Relaxed crystal structures

VMo3 (P4/mmm), relaxed in r2SCAN:
{"group": "P4/mmm", "cell": {"a": 3.107, "c": 6.209}, "sites": [["V", "1a", 0, 0, 0], ["Mo", "1b", 0, 0, 0.5], ["Mo", "2h", 0.5, 0.5, 0.2454]]}

VMo3 (R-3m), no spin, relaxed in r2SCAN:
{"group": "R-3m", "cell": {"a": 4.387, "c": 21.617}, "sites": [["V", "6c", 0, 0, 0.0622], ["Mo", "6c", 0, 0, 0.1882], ["Mo", "6c", 0, 0, 0.313], ["Mo", "6c", 0, 0, 0.4371]]}

VRe3 (Fm-3m), no spin, relaxed in r2SCAN:
{"group": "Fm-3m", "cell": {"a": 6.124}, "sites": [["V", "4a", 0, 0, 0], ["Re", "4b", 0.5, 0.5, 0.5], ["Re", "8c", 0.25, 0.25, 0.25]]}
